Relaxed surfaces of TlAsTe2 (R3m)

Miller indices refer to the conventional cell with roughly a = 4.2 Å, c = 23.9 Å. A slab's termination, or an adsorbate's site, needn't be the most stable one. Unless it was free, the lattice is the bulk crystal's, which may come from another functional.

A (10-14) slab (10 As, 20 Te and 10 Tl atoms), relaxed in r2SCAN+rVV10 with the first 20 atoms held:
40
Lattice="8.3394 0 0 0 9.4055 0 0 0 29.9103" pbc="T T F"
Te 2.085 8.02 11.522
Te 6.255 8.02 11.522
Te 0 4.612 12.152
Te 4.17 4.612 12.152
Tl 2.085 1.828 12.409
Tl 6.255 1.828 12.409
As 0 7.212 13.404
As 4.17 7.212 13.404
Te 0 0.463 14.624
Te 4.17 0.463 14.624
Te 2.085 6.46 15.254
Te 6.255 6.46 15.254
Tl 0 3.676 15.511
Tl 4.17 3.676 15.511
As 2.085 9.061 16.506
As 6.255 9.061 16.506
Te 2.085 2.311 17.726
Te 6.255 2.311 17.726
Te 0 8.309 18.356
Te 4.17 8.309 18.356
As 8.338 3.565 7.781
Te 0 6.126 8.425
Te 4.169 6.166 8.426
Te 2.105 2.733 9.126
Te 6.232 2.737 9.133
Tl 0.004 0.105 9.317
Tl 4.167 9.202 9.263
As 2.199 5.441 10.238
As 6.133 5.433 10.239
Tl 2.07 5.57 18.48
Tl 6.332 5.402 18.715
As 4.177 1.495 19.466
As 0.226 1.408 19.664
Te 4.108 4.188 20.82
Te 0.169 4.142 20.905
Te 2.073 0.526 21.465
Te 6.248 0.901 21.501
Tl 4.274 7.549 21.503
Tl 8.23 7.564 21.55
As 6.28 3.447 22.144

A (01-15) slab (5 As, 10 Te and 5 Tl atoms), relaxed in r2SCAN+rVV10 with the first 4 atoms held:
20
Lattice="4.1697 0 0 2.0849 10.0749 0 0 0 26.4207" pbc="T T F"
Te 2.085 0.574 13.006
As 4.17 2.571 12.992
Te 2.085 4.619 13.016
Tl 4.17 7.187 13.429
Te 2.083 4.829 7.259
Te 2.085 8.893 7.407
Tl 2.09 1.252 7.48
As 4.17 6.797 7.514
As 2.083 4.498 10.004
Te 4.168 2.55 10.104
Te 4.17 6.566 10.149
Tl 2.086 9.182 10.593
Te 4.169 2.535 15.931
Te 2.084 8.562 15.884
As 2.086 0.587 15.987
Tl 2.084 5.162 16.384
As 2.084 8.23 18.513
Te 4.167 6.361 18.733
Te 2.087 0.371 18.791
Tl 4.176 2.743 19.199

A (01-13) slab (10 As, 20 Te and 10 Tl atoms), relaxed in r2SCAN+rVV10 with the first 14 atoms held:
40
Lattice="4.1697 0 0 2.0849 26.5498 0 0 0 25.32" pbc="T T F"
Te 2.085 22.457 10.655
As 4.17 20.453 11.078
Te 2.085 18.508 11.526
Tl 2.085 6.863 11.596
Te 4.17 4.266 11.754
As 2.085 2.262 12.176
Te 4.17 0.317 12.625
Tl 2.085 15.222 12.695
Te 4.17 12.625 12.853
As 2.085 10.621 13.275
Te 4.17 8.676 13.724
Tl 2.085 23.581 13.794
Te 4.17 20.984 13.952
As 2.085 18.98 14.374
Tl 4.15 0.021 7.05
Te 4.097 24.102 7.395
As 2.239 22.04 8.033
Tl 4.132 8.41 8.255
Te 4.141 20.087 8.252
Te 2.177 5.836 8.5
As 3.947 3.867 9.118
Te 2.185 1.758 9.24
Tl 4.153 16.77 9.379
Te 2.169 14.162 9.568
As 3.977 12.242 10.203
Te 2.209 10.093 10.293
Tl 4.171 25.056 10.393
Te 4.173 17.016 14.787
Te 2.131 2.771 14.902
Tl 4.135 5.401 15.002
As 3.999 0.615 15.241
Te 4.209 25.274 15.769
Te 2.129 11.16 15.955
Tl 4.187 13.75 16.076
As 4.085 8.96 16.356
Te 2.118 7.161 16.926
Tl 4.163 21.893 17.121
Te 2.056 19.49 17.152
As 4.281 17.261 17.437
Te 2.082 15.503 18.049

A (0001) slab (4 As, 8 Te and 4 Tl atoms), relaxed in r2SCAN+rVV10 with the first 6 atoms held:
16
Lattice="4.1697 0 0 0 7.2221 0 0 0 30.5594" pbc="T T F"
Te 2.085 1.204 12.974
Te 0 4.815 12.974
Tl 0 2.407 15.28
Tl 2.085 6.018 15.28
Te 2.085 1.204 17.803
Te 0 4.815 17.803
Tl 0 0.028 7.602
Te 0 2.436 9.717
Te 2.085 6.001 9.682
As 0 0.101 11.269
As 2.085 3.556 11.388
As 2.085 6.099 19.236
As 0 2.404 19.619
Te 0 7.19 21.045
Te 2.085 3.617 21.121
Tl 2.085 1.178 23.129

A (1 2 -3 11) slab (9 As, 18 Te and 9 Tl atoms), relaxed in r2SCAN+rVV10 with the first 14 atoms held:
36
Lattice="10.2883 0 0 4.2248 10.191 0 0 0 24.6203" pbc="T T F"
Te 10.86 4.881 10.458
Te 6.899 5.67 10.681
As 9.277 7.243 11.133
Tl 3.509 6.222 11.286
Te 11.705 8.796 11.619
Te 7.744 9.585 11.841
As 5.897 0.967 12.293
Tl 4.354 10.137 12.446
Te 8.325 2.52 12.779
Te 4.365 3.309 13.002
As 6.742 4.882 13.454
Tl 11.263 3.861 13.607
Te 9.17 6.435 13.939
Te 5.21 7.224 14.162
Te 8.534 4.068 7.232
As 10.623 5.608 7.922
Tl 5.404 4.562 7.982
Te 3.306 7.222 8.215
Te 9.541 7.958 8.365
Tl 6.142 8.535 8.952
As 12.137 9.293 9.026
Te 10.087 0.937 9.328
Te 6.059 1.704 9.393
As 8.377 3.063 9.755
Tl 2.758 2.215 10.071
As 7.69 8.947 14.675
Tl 12.179 7.575 14.891
Te 5.831 0.115 15.015
Te 1.81 0.989 15.194
As 3.85 2.665 15.571
Tl 8.648 1.625 15.811
Te 6.61 4.163 16.302
Te 2.315 4.662 16.396
As 5.496 6.566 16.706
Tl 9.389 5.626 17.125
Te 7.442 8.201 17.363

A (11-20) slab (7 As, 14 Te and 7 Tl atoms), relaxed in r2SCAN+rVV10:
28
Lattice="7.2221 0 0 2.4074 8.0797 0 0 0 26.9091" pbc="T T F"
Tl 0.046 0.005 6.956
Te 2.443 2.424 7.233
Te 4.746 5.942 7.261
As 7.534 3.906 7.524
As 3.738 4.317 9.103
Te 6.059 2.493 9.209
Te 8.463 5.699 9.278
Tl 5.996 8.017 9.306
Tl 7.184 0.013 11.385
Te 2.301 2.448 11.388
Te 4.675 5.775 11.41
As 7.239 4.018 11.463
Tl 3.47 0.031 13.455
Te 5.936 2.477 13.455
As 3.436 4.034 13.455
Te 8.342 5.704 13.455
As 7.239 4.018 15.446
Tl 7.184 0.013 15.524
Te 2.301 2.448 15.521
Te 4.675 5.775 15.499
Te 8.463 5.699 17.631
Tl 5.996 8.017 17.603
Te 6.059 2.493 17.7
As 3.738 4.317 17.806
As 7.534 3.906 19.385
Te 4.746 5.942 19.648
Te 2.443 2.424 19.676
Tl 0.046 0.005 19.954

A (02-27) slab (7 As, 14 Te and 7 Tl atoms), relaxed in r2SCAN+rVV10 with the first 12 atoms held:
28
Lattice="4.1697 0 0 2.0849 18.2241 0 0 0 24.6389" pbc="T T F"
Te 2.085 10.592 10.403
Tl 4.17 13.194 10.402
As 4.17 8.567 10.704
Te 2.085 6.598 11.035
Te 4.17 0.646 12.004
Tl 2.085 3.247 12.003
As 4.17 16.844 12.305
Te 2.085 14.875 12.636
Te 4.17 8.923 13.605
Tl 2.085 11.524 13.604
As 2.085 6.897 13.906
Te 4.17 4.928 14.237
Tl 2.086 14.889 7.145
Te 4.17 12.402 7.325
As 2.086 10.323 7.77
Te 4.171 8.36 7.873
Te 2.084 2.342 8.84
Tl 4.171 4.976 8.795
As 4.17 0.401 9.353
Te 4.17 16.512 9.373
Te 4.169 17.186 15.072
Tl 4.17 1.574 15.324
As 2.085 15.022 15.265
Te 4.17 13.117 15.669
Te 2.083 7.249 16.715
Tl 4.167 9.653 16.819
As 4.169 5.016 16.886
Te 2.084 3.218 17.375

A (1 2 -3 17) slab (11 As, 22 Te and 11 Tl atoms), relaxed in r2SCAN+rVV10 with the first 15 atoms held:
44
Lattice="11.032 0 0 3.94 11.1848 0 0 0 24.6413" pbc="T T F"
Tl 11.82 10.083 10.438
Te 7.092 2.294 10.54
Te 6.304 6.215 11.144
As 4.728 3.759 11.313
Tl 7.88 9.139 11.424
Te 3.152 1.35 11.526
Te 2.364 5.271 12.13
As 11.82 2.815 12.298
Tl 3.94 8.195 12.41
Te 10.244 0.406 12.512
Te 9.456 4.327 13.116
As 7.88 1.872 13.284
Tl 11.032 7.251 13.396
Te 10.244 10.647 13.497
Te 5.516 3.383 14.102
Te 10.998 10.18 7.329
Tl 8.602 1.901 7.574
Te 7.862 5.067 7.587
As 9.506 8.043 7.757
Te 7.112 9.089 8.137
Tl 4.672 0.832 8.311
Te 3.964 4.263 8.601
As 5.677 6.451 8.591
Te 3.207 8.173 9.135
Te 10.987 3.149 9.405
As 13.005 5.845 9.522
Tl 4.858 11.131 9.504
As 8.771 4.601 10.089
Te 10.196 7.203 10.202
As 3.875 1.073 14.335
Tl 7.207 6.401 14.35
Te 6.268 9.69 14.389
Te 1.603 2.509 14.973
As 14.701 11.075 15.082
Te 13.292 8.745 15.332
Tl 3.099 5.734 15.88
Te 8.718 1.579 16.034
As 10.61 10.356 16.096
Tl 10.279 4.36 16.213
Te 9.305 7.978 16.534
As 6.902 8.985 16.881
Te 4.564 0.642 16.996
Te 5.873 6.537 17.184
Tl 6.372 3.262 17.338
